Relaxed surfaces of Mo2W8V2O35 (C2)

Miller indices refer to the conventional cell with roughly a = 9.2 Å, b = 5.3 Å, c = 25.5 Å, beta = 90.3°. A slab's termination, or an adsorbate's site, needn't be the most stable one. Unless it was free, the lattice is the bulk crystal's, which may come from another functional.

A (001) slab (2 Mo, 35 O, 2 V and 8 W atoms), relaxed in r2SCAN+rVV10:
47
Lattice="5.2501 0 0 2.5293 4.6007 0 0 0 41.1497" pbc="T T F"
O 4.837 3.065 7.427
V 4.828 3.009 8.994
O 4.401 1.366 9.597
O 6.456 3.307 9.637
O 3.697 4.147 9.622
W 7.354 4.572 10.707
O 3.436 0.28 11.823
O 0.808 0.897 11.808
O 2.618 2.917 11.824
W 2.219 1.55 12.905
O 3.759 1.745 14.004
O 6.357 2.394 14.01
O 4.451 4.39 13.985
W 4.669 3.014 15.088
O 5.206 1.335 16.204
O 3.292 3.292 16.181
O 5.953 3.876 16.176
W 7.316 4.588 17.28
O 1.092 0.11 18.374
O 3.681 0.796 18.386
O 1.747 2.782 18.376
Mo 1.924 1.426 19.462
O 5.827 1.657 20.541
O 3.225 2.215 20.575
O 4.99 4.267 20.609
Mo 4.543 2.976 21.687
O 4.249 1.132 22.764
O 6.097 3.071 22.776
O 3.44 3.783 22.774
W 6.955 4.374 23.87
O 3.042 0.056 24.946
O 0.456 0.625 24.974
O 2.249 2.675 24.969
W 1.829 1.335 26.062
O 3.38 1.521 27.146
O 4.089 4.157 27.14
O 5.979 2.189 27.164
W 4.293 2.776 28.245
O 4.819 1.098 29.326
O 2.903 3.086 29.326
O 5.545 3.698 29.342
W 6.95 4.333 30.443
O 6.555 2.732 31.528
O 3.241 4.511 31.513
O 3.403 0.776 31.553
V 1.757 1.193 32.155
O 1.704 1.212 33.723

A (001) slab (4 Mo, 70 O, 4 V and 16 W atoms), relaxed in r2SCAN+rVV10 with the first 50 atoms held:
94
Lattice="5.2501 0 0 2.5293 4.6007 0 0 0 67.2293" pbc="T T F"
O 5.823 1.664 20.543
O 3.221 2.222 20.575
O 4.986 4.274 20.607
Mo 4.539 2.985 21.686
O 4.245 1.142 22.767
O 6.093 3.08 22.773
O 3.436 3.794 22.772
W 6.952 4.382 23.87
O 3.037 0.058 24.946
O 0.451 0.626 24.977
O 2.244 2.678 24.961
W 1.831 1.34 26.059
O 3.381 1.533 27.136
O 5.979 2.196 27.162
O 4.094 4.168 27.151
W 4.3 2.78 28.245
O 4.803 1.086 29.308
O 2.906 3.084 29.33
O 5.547 3.668 29.359
W 6.968 4.327 30.437
O 3.245 4.586 31.501
O 3.392 0.729 31.551
O 6.64 2.739 31.563
V 1.788 1.199 32.195
O 4.315 2.715 33.45
O 1.732 1.188 33.78
V 4.279 2.672 35.034
O 3.917 1.04 35.678
O 5.859 3.027 35.729
O 3.12 3.763 35.667
W 6.822 4.24 36.792
O 5.554 0.567 37.871
O 2.088 2.6 37.9
O 5.454 4.576 37.921
W 1.682 1.232 38.984
O 3.219 1.437 40.093
O 5.815 2.081 40.079
O 3.915 4.08 40.068
W 4.134 2.702 41.17
O 4.676 1.028 42.283
O 2.763 2.984 42.268
O 5.424 3.568 42.252
W 6.781 4.281 43.36
O 3.145 0.492 44.462
O 6.461 2.478 44.458
O 3.085 4.406 44.457
Mo 1.388 1.121 45.543
O 5.293 1.351 46.622
O 2.691 1.909 46.654
O 4.457 3.961 46.687
O 4.821 3.082 7.419
V 4.814 3.026 8.986
O 4.391 1.384 9.59
O 6.441 3.328 9.628
O 3.683 4.163 9.616
W 7.342 4.588 10.701
O 3.424 0.301 11.817
O 0.795 0.912 11.804
O 2.6 2.935 11.817
W 2.207 1.565 12.899
O 3.748 1.765 13.997
O 6.346 2.408 14.006
O 4.444 4.407 13.981
W 4.66 3.029 15.084
O 5.194 1.349 16.2
O 3.283 3.307 16.176
O 5.943 3.89 16.175
W 4.779 0 17.277
O 1.084 0.124 18.37
O 3.674 0.807 18.384
O 1.742 2.794 18.377
Mo 1.918 1.437 19.462
Mo 4.007 2.673 47.767
O 3.713 0.83 48.845
O 5.559 2.771 48.859
O 2.903 3.481 48.852
W 6.418 4.074 49.952
O 5.036 4.36 51.03
O 5.169 0.327 51.055
O 1.711 2.378 51.053
W 1.291 1.037 52.146
O 2.838 1.227 53.233
O 5.438 1.89 53.249
O 3.552 3.861 53.223
W 3.756 2.481 54.33
O 4.277 0.806 55.413
O 2.366 2.797 55.412
O 5.008 3.404 55.425
W 6.412 4.038 56.528
O 2.862 0.48 57.639
O 6.018 2.439 57.613
O 2.7 4.221 57.602
V 1.22 0.9 58.243
O 1.167 0.921 59.811
